Relaxed structures from a DFT study of perovskite SrTiO3; (110) film at -2% biaxial strain

They can include metastable forms, forms that only their symmetry keeps from distorting, and reference structures, such as a clean host or a free molecule. Many lattices were held, and may come from another functional. Learned potentials proposed many of the starting structures, and made any amorphous part.

A crystal, started in the perovskite structure (SrTiO3), relaxed in PBEsol while clamped as a (110) film:
{"group": "Cm", "cell": {"a": 7.763, "b": 7.63, "c": 5.395, "beta": 134.02}, "sites": [["O", "2a", 0.0373, 0.5, 0.5307], ["O", "2a", 0.4524, 0.5, 0.4464], ["O", "4b", 0.2447, 0.2286, 0.4885], ["O", "4b", 0.2447, 0.2289, 0.9881], ["Sr", "2a", 0.4888, 0.5, 0.9823], ["Sr", "2a", 0.491, 0, 0.9845], ["Ti", "4b", 0.4859, 0.2494, 0.4794]]}
